Relaxed structures: C2As2Te

Sheets with different numbers of (0001) layers were taken from layered C2As2Te, stacked as in the bulk. Indices refer to the conventional cell of the ordered crystal (P-3m1). Each sheet stands free in vacuum, and its atoms and in-plane lattice relaxed.

C2As2Te (P-3m1), relaxed in PBEsol+D3(BJ) (VASP):
{"group": "P-3m1", "cell": {"a": 3.14, "c": 9.008}, "sites": [["As", "2d", "1/3", "2/3", 0.1435], ["C", "2c", 0, 0, 0.2372], ["Te", "1b", 0, 0, 0.5]]}

C2As2Te (P-3m1), relaxed in r2SCAN+D3(BJ) (GPAW):
{"group": "P-3m1", "cell": {"a": 3.149, "c": 9.484}, "sites": [["As", "2d", "1/3", "2/3", 0.1601], ["C", "2c", 0, 0, 0.2493], ["Te", "1b", 0, 0, 0.5]]}

A sheet of C2As2Te (P-3m1), 1 layer, relaxed in PBE+D3(BJ) (GPAW):
5
Lattice="3.1464 0 0 -1.5732 2.7249 0 0 0 19.4826" pbc="T T F"
As 0 1.817 6.524
C 0 0 7.405
Te 0 0 9.741
C 0 0 12.078
As 1.573 0.908 12.959

A sheet of C2As2Te (P-3m1), 1 layer, relaxed in PBEsol+D3(BJ) (VASP):
5
Lattice="3.1182 0 0 -1.5591 2.7005 0 0 0 19.4826" pbc="T T F"
As 0 1.8 6.541
C 0 0 7.419
Te 0 0 9.741
C 0 0 12.064
As 1.559 0.9 12.942

A sheet of C2As2Te (P-3m1), 1 layer, relaxed in r2SCAN+D3(BJ) (GPAW):
5
Lattice="3.1391 0 0 -1.5695 2.7185 0 0 0 19.4826" pbc="T T F"
As 0 1.812 6.53
C 0 0 7.395
Te 0 0 9.741
C 0 0 12.087
As 1.57 0.906 12.952

A sheet of C2As2Te (P-3m1), 2 layers, relaxed in PBE+D3(BJ) (GPAW):
10
Lattice="3.1529 0 0 -1.5764 2.7305 0 0 0 28.7027" pbc="T T F"
As 0 1.82 6.531
C 0 0 7.427
Te 0 0 9.714
C 0 0 12.176
As 1.576 0.91 13.009
As 0 1.82 15.694
C 0 0 16.526
Te 0 0 18.989
C 0 0 21.276
As 1.576 0.91 22.172

A sheet of C2As2Te (P-3m1), 2 layers, relaxed in PBEsol+D3(BJ) (VASP):
10
Lattice="3.1273 0 0 -1.5637 2.7083 0 0 0 28.7027" pbc="T T F"
As 0 1.806 6.638
C 0 0 7.529
Te 0 0 9.808
C 0 0 12.244
As 1.564 0.903 13.07
As 0 1.806 15.633
C 0 0 16.459
Te 0 0 18.895
C 0 0 21.174
As 1.564 0.903 22.065

A sheet of C2As2Te (P-3m1), 2 layers, relaxed in r2SCAN+D3(BJ) (GPAW):
10
Lattice="3.1437 0 0 -1.5719 2.7225 0 0 0 28.7027" pbc="T T F"
As 0 1.815 6.435
C 0 0 7.316
Te 0 0 9.606
C 0 0 12.08
As 1.572 0.908 12.9
As 0 1.815 15.802
C 0 0 16.623
Te 0 0 19.096
C 0 0 21.387
As 1.572 0.908 22.268
